Relaxed structures: I4/mmm Na2HgO2(110) on F-43m InP(110)

3 cells of Na2HgO2(110) on 4 of InP(110), with [1-1-1] along [1-1-2]; the film is strained by +2.1% and +1.5% in the plane and −1.0% along its normal. The learned potential PET-MAD placed the film on the substrate, for up to three pairs of terminations. DFT then relaxed up to 6 Å on each side of the interface, with the rest of the substrate held and the rest of the film rigid, and the same atoms of each slab alone.

The strained slab of I4/mmm Na2HgO2(110) alone (24 Hg, 48 Na and 48 O atoms), relaxed in r2SCAN+rVV10:
120
Lattice="4.162 5.886 0 -12.4861 5.886 0 0 0 30.24" pbc="T T F"
O -1.157 1.422 6.886
Hg 0.453 2.584 6.857
Na -2.938 3.119 6.927
O 2.062 3.745 6.886
Na -5.869 4.012 6.926
Hg -9.259 4.546 6.857
O -3.933 5.346 6.886
O -7.649 5.707 6.886
Na 1.069 5.973 6.927
Hg -2.322 6.508 6.857
Na -5.712 7.043 6.927
O -0.713 7.669 6.886
Na -8.644 7.937 6.927
O -6.707 9.271 6.886
Na -8.486 10.966 6.927
Hg -0.933 4.548 9.249
Hg -10.645 6.509 9.249
Hg -3.708 8.471 9.249
Na -1.48 1.186 9.258
O -2.537 3.365 9.25
O -6.267 3.767 9.25
Na 2.387 3.984 9.257
Na -4.254 5.109 9.258
O 0.67 5.73 9.25
Na -7.325 5.944 9.257
O -5.312 7.289 9.25
O -9.042 7.691 9.25
Na -0.388 7.908 9.257
Na -7.029 9.034 9.258
O -8.086 11.213 9.25
O -1.117 1.342 11.605
Hg 0.453 2.59 11.608
Na -2.875 3.119 11.605
O 2.027 3.832 11.604
Na -5.927 4.015 11.605
Hg -9.258 4.551 11.608
O -3.891 5.266 11.605
O -7.684 5.794 11.604
Na 1.01 5.977 11.605
Hg -2.321 6.514 11.608
Na -5.65 7.043 11.605
O -0.748 7.756 11.604
Na -8.702 7.939 11.605
O -6.666 9.19 11.605
Na -8.425 10.967 11.605
Na -1.488 1.157 13.949
O -2.504 3.304 13.949
O -6.297 3.832 13.948
Na 2.397 4.015 13.949
Na -4.263 5.081 13.949
O 0.64 5.794 13.948
Na -7.314 5.977 13.949
O -5.279 7.228 13.949
O -9.072 7.756 13.948
Na -0.378 7.939 13.949
Na -7.037 9.005 13.949
O -8.053 11.152 13.949
Hg -0.934 4.552 13.952
Hg -10.646 6.513 13.952
Hg -3.709 8.476 13.952
O -1.117 1.342 16.293
Hg 0.453 2.59 16.296
Na -2.875 3.119 16.293
O 2.027 3.832 16.292
Na -5.927 4.015 16.294
Hg -9.258 4.551 16.296
O -3.891 5.266 16.293
O -7.684 5.794 16.292
Na 1.01 5.977 16.294
Hg -2.321 6.514 16.296
Na -5.65 7.043 16.293
O -0.748 7.756 16.292
Na -8.702 7.939 16.294
O -6.666 9.19 16.293
Na -8.425 10.967 16.293
Na -1.488 1.157 18.638
O -2.504 3.304 18.637
O -6.297 3.832 18.636
Na 2.397 4.015 18.638
Hg -0.934 4.552 18.64
Na -4.263 5.081 18.638
O 0.64 5.794 18.636
Na -7.314 5.977 18.638
Hg -10.646 6.513 18.64
O -5.279 7.228 18.637
O -9.072 7.756 18.636
Na -0.378 7.939 18.638
Hg -3.709 8.476 18.64
Na -7.037 9.005 18.638
O -8.053 11.152 18.637
O -1.155 1.401 20.982
Hg 0.456 2.585 20.99
Na -2.871 3.146 20.987
O 2.064 3.771 20.984
Na -5.934 3.986 20.987
Hg -9.256 4.547 20.99
O -3.93 5.325 20.982
O -7.648 5.733 20.984
Na 1.003 5.948 20.987
Hg -2.319 6.509 20.99
Na -5.646 7.07 20.987
O -0.711 7.695 20.984
Na -8.708 7.91 20.987
O -6.705 9.249 20.982
Na -8.421 10.994 20.987
Na -1.549 1.159 23.313
Na 2.455 4.01 23.316
Na -4.324 5.083 23.313
Na -7.257 5.972 23.316
Na -0.32 7.934 23.316
Na -7.099 9.007 23.313
O -2.549 3.384 23.359
O -6.258 3.745 23.36
Hg -0.935 4.545 23.416
O 0.679 5.707 23.36
Hg -10.646 6.508 23.416
O -5.324 7.308 23.359
O -9.033 7.669 23.36
Hg -3.709 8.47 23.416
O -8.099 11.232 23.359
